Relaxed structures: Pmmn Ag3Sn(001) on Fm-3m HoTe(100)

4 cells of Ag3Sn(001) on 6 of HoTe(100), with [010] along [001]; the film is strained by +1.1% and −4.1% in the plane and +2.1% along its normal. The learned potential PET-MAD placed the film on the substrate, for up to three pairs of terminations. DFT then relaxed up to 6 Å on each side of the interface, with the rest of the substrate held and the rest of the film rigid, and the same atoms of each slab alone.

The interface (72 Ag, 24 Ho, 24 Sn and 24 Te atoms), relaxed in r2SCAN+rVV10:
144
Lattice="4.3053 4.3053 0 -12.9159 12.9159 0 0 0 40.32" pbc="T T F"
Te 0.009 4.272 6.711
Te -4.296 8.578 6.711
Te 0.009 8.578 6.711
Te -8.602 12.883 6.711
Te -4.296 12.883 6.711
Te -8.602 17.188 6.711
Ho -2.144 6.425 7.401
Ho 2.161 6.425 7.401
Ho -6.449 10.73 7.401
Ho -2.144 10.73 7.401
Ho -10.755 15.036 7.401
Ho -6.449 15.036 7.401
Ho 0.009 4.268 9.818
Ho -4.297 8.573 9.818
Ho 0.009 8.573 9.818
Ho -8.602 12.879 9.818
Ho -4.297 12.879 9.818
Ho -8.602 17.184 9.818
Te -2.144 6.424 10.36
Te 2.162 6.424 10.36
Te -6.449 10.729 10.36
Te -2.144 10.729 10.36
Te -10.754 15.034 10.36
Te -6.449 15.034 10.36
Te -4.295 8.577 13.182
Te 0.006 8.563 13.183
Te -8.595 12.878 13.184
Te -8.609 17.179 13.181
Te -0.016 4.24 13.325
Ho 2.14 6.396 13.342
Te -8.577 8.595 13.324
Ho -6.427 10.745 13.345
Ho -2.157 6.418 13.379
Ho -2.132 10.72 13.381
Ho -10.752 15.016 13.382
Ho -6.451 15.04 13.38
Te 2.079 6.338 16.316
Te -6.378 10.794 16.322
Te -2.178 6.439 16.378
Te -2.127 10.678 16.38
Te -10.722 15 16.383
Te -6.484 15.051 16.378
Ho -0.059 4.192 16.77
Ho -8.539 8.628 16.754
Ho 0.034 8.544 17.44
Ho -8.592 12.835 17.442
Ho 4.296 4.309 17.464
Ho -4.35 8.569 17.463
Sn -1.024 3.151 19.441
Sn -7.52 9.575 19.439
Ag 1.136 5.32 19.494
Ag -5.383 11.721 19.483
Sn -4.283 6.381 19.644
Sn -10.741 12.832 19.644
Ag -2.13 8.524 19.67
Ag -8.584 14.991 19.671
Ag 1.666 2.662 20.308
Ag -1.528 5.852 20.278
Ag -2.725 11.188 20.306
Ag -5.914 14.383 20.283
Ag 3.781 4.798 20.386
Ag 0.606 7.976 20.354
Ag -4.858 9.078 20.382
Ag -8.035 12.252 20.354
Ag -2.085 2.116 22.112
Ag 0.016 4.213 22.076
Ag -6.483 10.633 22.107
Ag -4.275 12.837 22.074
Ag -3.207 7.424 22.159
Ag -1.043 9.618 22.16
Ag -9.678 13.898 22.16
Ag -7.484 16.062 22.162
Ag 0.574 1.549 22.978
Sn 2.72 3.711 22.984
Ag -2.645 4.766 22.976
Sn -0.483 6.912 22.975
Ag -5.916 7.976 22.977
Sn -3.773 10.134 22.984
Ag -9.132 11.194 22.976
Sn -6.973 13.336 22.977
Sn -1.051 3.142 24.796
Ag 1.102 5.295 24.829
Sn -4.28 6.371 24.796
Ag -2.127 8.524 24.829
Sn -7.509 9.6 24.796
Ag -5.356 11.753 24.829
Sn -10.738 12.829 24.796
Ag -8.585 14.982 24.829
Ag 1.639 2.604 25.692
Ag 3.793 4.757 25.692
Ag -1.59 5.833 25.692
Ag 0.564 7.986 25.692
Ag -4.819 9.062 25.692
Ag -2.665 11.214 25.692
Ag -8.048 12.291 25.692
Ag -5.894 14.444 25.692
Ag 0.027 4.218 27.408
Ag 2.178 6.372 27.408
Ag -3.202 7.447 27.408
Ag -1.051 9.601 27.408
Ag -6.431 10.676 27.408
Ag -4.28 12.83 27.408
Ag -9.66 13.905 27.408
Ag -7.509 16.059 27.408
Ag 0.564 1.527 28.27
Sn 2.716 3.68 28.304
Ag -2.666 4.756 28.27
Sn -0.513 6.909 28.304
Ag -5.894 7.985 28.27
Sn -3.742 10.138 28.304
Ag -9.123 11.214 28.27
Sn -6.971 13.367 28.304
Sn -1.054 3.14 30.044
Sn -4.283 6.369 30.044
Sn -7.512 9.598 30.044
Sn -10.741 12.827 30.044
Ag 1.101 5.295 30.112
Ag -2.128 8.524 30.112
Ag -5.357 11.752 30.112
Ag -8.586 14.982 30.112
Ag 1.656 2.621 30.93
Ag 3.772 4.736 30.935
Ag -1.573 5.85 30.93
Ag 0.543 7.965 30.935
Ag -4.802 9.079 30.93
Ag -2.686 11.194 30.935
Ag -8.031 12.308 30.93
Ag -5.915 14.423 30.935
Ag 0.05 4.245 32.689
Ag 2.15 6.346 32.695
Ag -3.179 7.474 32.689
Ag -1.079 9.575 32.695
Ag -6.408 10.703 32.689
Ag -4.308 12.804 32.695
Ag -9.637 13.932 32.689
Ag -7.537 16.033 32.695
Ag 0.562 1.529 33.361
Ag -2.667 4.758 33.361
Ag -5.896 7.987 33.361
Ag -9.125 11.216 33.361
Sn 2.71 3.682 33.599
Sn -0.519 6.911 33.599
Sn -3.748 10.14 33.599
Sn -6.977 13.369 33.599

The strained slab of Pmmn Ag3Sn(001) alone (72 Ag and 24 Sn atoms), relaxed in r2SCAN+rVV10:
96
Lattice="4.3053 4.3053 0 -12.9159 12.9159 0 0 0 28" pbc="T T F"
Sn -1.055 3.135 6.926
Sn -4.284 6.364 6.927
Sn -7.513 9.593 6.928
Sn -10.742 12.821 6.928
Ag 1.097 5.286 7.192
Ag -2.131 8.515 7.192
Ag -5.36 11.744 7.192
Ag -8.59 14.973 7.192
Ag 1.601 2.562 7.849
Ag 3.822 4.783 7.848
Ag -1.628 5.79 7.849
Ag 0.594 8.012 7.848
Ag -4.856 9.02 7.849
Ag -2.636 11.24 7.849
Ag -8.085 12.249 7.849
Ag -5.865 14.469 7.848
Ag -0.001 4.187 9.6
Ag 2.198 6.387 9.598
Ag -3.229 7.416 9.6
Ag -1.03 9.615 9.599
Ag -6.458 10.646 9.6
Ag -4.259 12.845 9.599
Ag -9.688 13.875 9.601
Ag -7.488 16.073 9.598
Ag 0.56 1.519 10.443
Ag -2.668 4.748 10.443
Ag -5.897 7.977 10.443
Ag -9.126 11.207 10.442
Sn 2.714 3.672 10.462
Sn -0.515 6.901 10.462
Sn -3.744 10.13 10.462
Sn -6.973 13.359 10.462
Sn -1.052 3.135 12.249
Sn -4.281 6.364 12.249
Sn -7.51 9.593 12.249
Sn -10.739 12.822 12.249
Ag 1.1 5.288 12.283
Ag -2.129 8.517 12.283
Ag -5.358 11.746 12.283
Ag -8.586 14.975 12.283
Ag 1.638 2.597 13.146
Ag 3.791 4.749 13.145
Ag -1.591 5.826 13.146
Ag 0.562 7.978 13.145
Ag -4.82 9.055 13.146
Ag -2.667 11.207 13.145
Ag -8.049 12.284 13.146
Ag -5.896 14.436 13.145
Ag 0.025 4.211 14.862
Ag 2.177 6.364 14.861
Ag -3.204 7.44 14.862
Ag -1.052 9.594 14.861
Ag -6.433 10.669 14.862
Ag -4.281 12.822 14.861
Ag -9.662 13.898 14.862
Ag -7.51 16.051 14.861
Ag 0.562 1.52 15.724
Ag -2.667 4.749 15.724
Ag -5.896 7.978 15.724
Ag -9.125 11.207 15.724
Sn 2.715 3.672 15.758
Sn -0.514 6.902 15.758
Sn -3.743 10.13 15.758
Sn -6.972 13.36 15.758
Sn -1.055 3.133 17.498
Sn -4.284 6.362 17.498
Sn -7.513 9.591 17.498
Sn -10.742 12.82 17.498
Ag 1.099 5.287 17.566
Ag -2.13 8.516 17.566
Ag -5.359 11.745 17.566
Ag -8.588 14.974 17.566
Ag 1.654 2.614 18.384
Ag 3.771 4.728 18.389
Ag -1.575 5.843 18.384
Ag 0.542 7.957 18.389
Ag -4.804 9.072 18.384
Ag -2.687 11.186 18.389
Ag -8.033 12.301 18.384
Ag -5.916 14.415 18.389
Ag 0.048 4.238 20.143
Ag 2.149 6.338 20.149
Ag -3.18 7.467 20.143
Ag -1.08 9.567 20.149
Ag -6.409 10.696 20.143
Ag -4.309 12.796 20.149
Ag -9.638 13.925 20.143
Ag -7.538 16.025 20.149
Ag 0.56 1.522 20.815
Ag -2.668 4.751 20.815
Ag -5.897 7.98 20.815
Ag -9.126 11.209 20.815
Sn 2.709 3.675 21.053
Sn -0.52 6.904 21.053
Sn -3.749 10.133 21.053
Sn -6.978 13.362 21.053
